Relaxed structures: P63/mmc TiSe(10-10) on R-3m KPrO2(10-14)

5 cells of TiSe(10-10) on 4 of KPrO2(10-14), with [1-21-3] along [1-210]; the film is strained by −1.5% and −3.7% in the plane and +2.5% along its normal. The learned potential PET-MAD placed the film on the substrate, for up to three pairs of terminations. DFT then relaxed up to 6 Å on each side of the interface, with the rest of the substrate held and the rest of the film rigid, and the same atoms of each slab alone.

The interface (28 K, 56 O, 28 Pr, 40 Se and 40 Ti atoms), relaxed in r2SCAN+rVV10:
192
Lattice="7.2941 0 0 0 15 0 0 0 44.8" pbc="T T F"
K 0.005 4.317 7.217
K 3.652 4.317 7.217
K 0.005 11.817 7.217
K 3.652 11.817 7.217
O 1.821 6.493 7.328
O 5.468 6.493 7.328
O 1.821 13.993 7.328
O 5.468 13.993 7.328
Pr 3.644 0.465 7.395
Pr 7.291 0.465 7.395
Pr 3.644 7.965 7.395
Pr 7.291 7.965 7.395
O 1.822 2.133 7.583
O 5.469 2.133 7.583
O 1.822 9.633 7.583
O 5.469 9.633 7.583
O 0.001 0.746 9.745
O 3.648 0.746 9.745
O 0.001 8.246 9.745
O 3.648 8.246 9.745
Pr 1.82 2.377 9.952
Pr 5.467 2.377 9.952
K 1.826 6.088 10.008
K 5.473 6.088 10.008
Pr 1.82 9.877 9.952
Pr 5.467 9.877 9.952
K 1.826 13.588 10.008
K 5.473 13.588 10.008
O 0 3.954 10.194
O 3.647 3.954 10.194
O 0 11.454 10.194
O 3.647 11.454 10.194
O 1.823 2.56 12.447
O 5.471 2.56 12.447
O 1.823 10.06 12.447
O 5.471 10.06 12.447
K 0 0.406 12.636
K 3.647 0.406 12.636
Pr 0 4.156 12.636
Pr 3.647 4.156 12.636
K 0 7.906 12.636
K 3.647 7.906 12.636
Pr 0 11.656 12.636
Pr 3.647 11.656 12.636
O 1.823 5.753 12.825
O 5.471 5.753 12.825
O 1.823 13.253 12.825
O 5.471 13.253 12.825
O 0 4.333 15.061
O 3.647 4.333 15.061
O 0 11.833 15.061
O 3.647 11.833 15.061
K 1.823 2.18 15.25
K 5.471 2.18 15.25
Pr 1.823 5.93 15.25
Pr 5.471 5.93 15.25
K 1.823 9.68 15.25
K 5.471 9.68 15.25
Pr 1.823 13.43 15.25
Pr 5.471 13.43 15.25
O 0 0.026 15.439
O 3.647 0.026 15.439
O 0 7.526 15.439
O 3.647 7.526 15.439
O 1.823 6.107 17.674
O 5.471 6.107 17.674
O 1.823 13.607 17.674
O 5.471 13.607 17.674
Pr 0 0.203 17.863
Pr 3.647 0.203 17.863
K 0 3.953 17.863
K 3.647 3.953 17.863
Pr 0 7.703 17.863
Pr 3.647 7.703 17.863
K 0 11.453 17.863
K 3.647 11.453 17.863
O 1.823 1.8 18.052
O 5.471 1.8 18.052
O 1.823 9.3 18.052
O 5.471 9.3 18.052
O 0.011 0.368 20.297
O 3.643 0.366 20.295
O 3.653 7.871 20.288
O 7.29 7.869 20.289
K 1.812 5.709 20.435
Pr 1.831 1.936 20.514
Pr 5.472 1.926 20.524
K 5.494 5.726 20.491
Pr 1.821 9.432 20.515
Pr 5.473 9.448 20.502
K 1.835 13.232 20.494
K 5.46 13.224 20.46
O 3.666 3.58 20.72
O 7.286 3.564 20.745
O 0.013 11.088 20.727
O 3.635 11.066 20.723
O 1.857 2.143 22.881
O 5.46 2.136 22.891
O 1.807 9.641 22.889
O 5.493 9.626 22.853
Pr 3.645 3.802 23.03
O 1.818 5.298 23.021
Pr 3.647 11.272 23.046
Pr 7.281 11.297 23.031
Pr 0.019 3.77 23.058
K 3.668 7.445 23.057
O 5.449 12.778 23.075
O 5.493 5.268 23.246
K 0.021 7.467 23.229
O 1.835 12.779 23.218
K 0.006 14.962 23.189
K 3.657 14.963 23.251
Se 0.5 1.574 26.162
Se 1.982 4.535 26.151
Se 3.409 7.571 26.217
Se 4.905 10.563 26.157
Se 6.348 13.547 26.168
Ti 5.729 0.736 27.428
Ti 2.594 2.349 27.428
Ti 7.201 3.777 27.434
Ti 4.056 5.356 27.396
Ti 5.506 8.362 27.444
Ti 2.819 9.791 27.427
Ti 6.982 11.366 27.428
Ti 4.282 12.748 27.441
Ti 1.126 14.364 27.414
Ti 1.349 6.705 27.455
Se 3.43 0.051 28.19
Se 4.899 3.05 28.187
Se 6.339 6.061 28.193
Se 0.525 9.045 28.191
Se 1.973 12.072 28.192
Se 7.083 0.057 29.361
Se 1.252 3.051 29.359
Se 2.728 6.038 29.364
Se 4.154 9.066 29.362
Se 5.637 12.044 29.366
Ti 0.492 5.317 30.232
Ti 3.406 11.332 30.24
Ti 4.862 14.303 30.241
Ti 2.012 0.794 30.251
Ti 6.325 2.325 30.25
Ti 3.47 3.769 30.252
Ti 4.935 6.819 30.253
Ti 1.945 8.302 30.251
Ti 6.382 9.768 30.25
Ti 0.555 12.801 30.254
Se 4.174 1.544 31.358
Se 5.625 4.56 31.354
Se 7.091 7.548 31.362
Se 1.251 10.55 31.352
Se 2.708 13.557 31.36
Se 0.522 1.553 32.35
Se 1.98 4.553 32.35
Se 3.439 7.553 32.35
Se 4.898 10.553 32.35
Se 6.357 13.553 32.35
Ti 5.667 0.783 33.417
Ti 2.669 2.324 33.418
Ti 7.126 3.783 33.417
Ti 4.128 5.324 33.418
Ti 1.291 6.783 33.417
Ti 5.587 8.323 33.418
Ti 2.75 9.783 33.417
Ti 7.046 11.323 33.418
Ti 4.208 12.783 33.417
Ti 1.211 14.323 33.418
Se 3.437 0.052 34.272
Se 4.896 3.053 34.272
Se 6.355 6.053 34.272
Se 0.52 9.053 34.272
Se 1.978 12.053 34.272
Se 7.088 0.062 35.539
Se 1.253 3.062 35.539
Se 2.712 6.062 35.539
Se 4.17 9.062 35.539
Se 5.629 12.062 35.539
Ti 2.165 0.722 36.229
Ti 6.183 2.404 36.228
Ti 3.624 3.722 36.229
Ti 0.347 5.404 36.228
Ti 5.083 6.722 36.229
Ti 1.806 8.404 36.228
Ti 6.542 9.722 36.229
Ti 3.265 11.404 36.228
Ti 0.707 12.722 36.229
Ti 4.724 14.404 36.228
Se 4.171 1.564 37.578
Se 5.63 4.564 37.578
Se 7.089 7.564 37.578
Se 1.254 10.564 37.578
Se 2.712 13.564 37.578

The strained slab of P63/mmc TiSe(10-10) alone (40 Se and 40 Ti atoms), relaxed in r2SCAN+rVV10:
80
Lattice="7.2941 0 0 0 15 0 0 0 25.6" pbc="T T F"
Se 0.536 1.541 7.088
Se 1.995 4.541 7.088
Se 3.453 7.541 7.088
Se 4.912 10.541 7.088
Se 6.371 13.541 7.088
Ti 5.764 0.734 8.368
Ti 2.602 2.349 8.37
Ti 7.223 3.734 8.368
Ti 4.061 5.349 8.37
Ti 1.387 6.734 8.368
Ti 5.519 8.349 8.37
Ti 2.846 9.734 8.368
Ti 6.978 11.349 8.37
Ti 4.305 12.734 8.368
Ti 1.143 14.349 8.37
Se 3.453 0.041 9.114
Se 4.912 3.041 9.114
Se 6.371 6.041 9.114
Se 0.536 9.041 9.114
Se 1.995 12.041 9.114
Se 7.098 0.04 10.302
Se 1.262 3.04 10.302
Se 2.721 6.04 10.302
Se 4.18 9.04 10.302
Se 5.639 12.04 10.302
Ti 2.027 0.774 11.173
Ti 6.335 2.304 11.177
Ti 3.486 3.775 11.173
Ti 0.499 5.304 11.177
Ti 4.945 6.774 11.173
Ti 1.958 8.304 11.177
Ti 6.404 9.774 11.173
Ti 3.417 11.303 11.177
Ti 0.568 12.774 11.173
Ti 4.876 14.303 11.177
Se 4.18 1.539 12.286
Se 5.639 4.539 12.286
Se 7.098 7.539 12.286
Se 1.262 10.539 12.286
Se 2.721 13.539 12.286
Se 0.535 1.54 13.279
Se 1.994 4.54 13.279
Se 3.453 7.54 13.279
Se 4.911 10.54 13.279
Se 6.37 13.54 13.279
Ti 5.681 0.77 14.345
Ti 2.683 2.31 14.347
Ti 7.139 3.77 14.345
Ti 4.142 5.31 14.347
Ti 1.304 6.77 14.345
Ti 5.6 8.31 14.347
Ti 2.763 9.77 14.345
Ti 7.059 11.31 14.347
Ti 4.222 12.77 14.345
Ti 1.224 14.31 14.347
Se 3.451 0.039 15.2
Se 4.909 3.039 15.2
Se 6.368 6.039 15.2
Se 0.533 9.039 15.2
Se 1.992 12.039 15.2
Se 7.101 0.049 16.467
Se 1.266 3.049 16.467
Se 2.725 6.049 16.467
Se 4.184 9.049 16.467
Se 5.643 12.049 16.467
Ti 2.179 0.709 17.158
Ti 6.196 2.391 17.157
Ti 3.638 3.709 17.158
Ti 0.361 5.391 17.157
Ti 5.096 6.709 17.158
Ti 1.82 8.391 17.157
Ti 6.555 9.709 17.158
Ti 3.279 11.391 17.157
Ti 0.72 12.709 17.158
Ti 4.737 14.391 17.157
Se 4.185 1.551 18.507
Se 5.643 4.551 18.507
Se 7.102 7.551 18.507
Se 1.267 10.551 18.507
Se 2.726 13.551 18.507
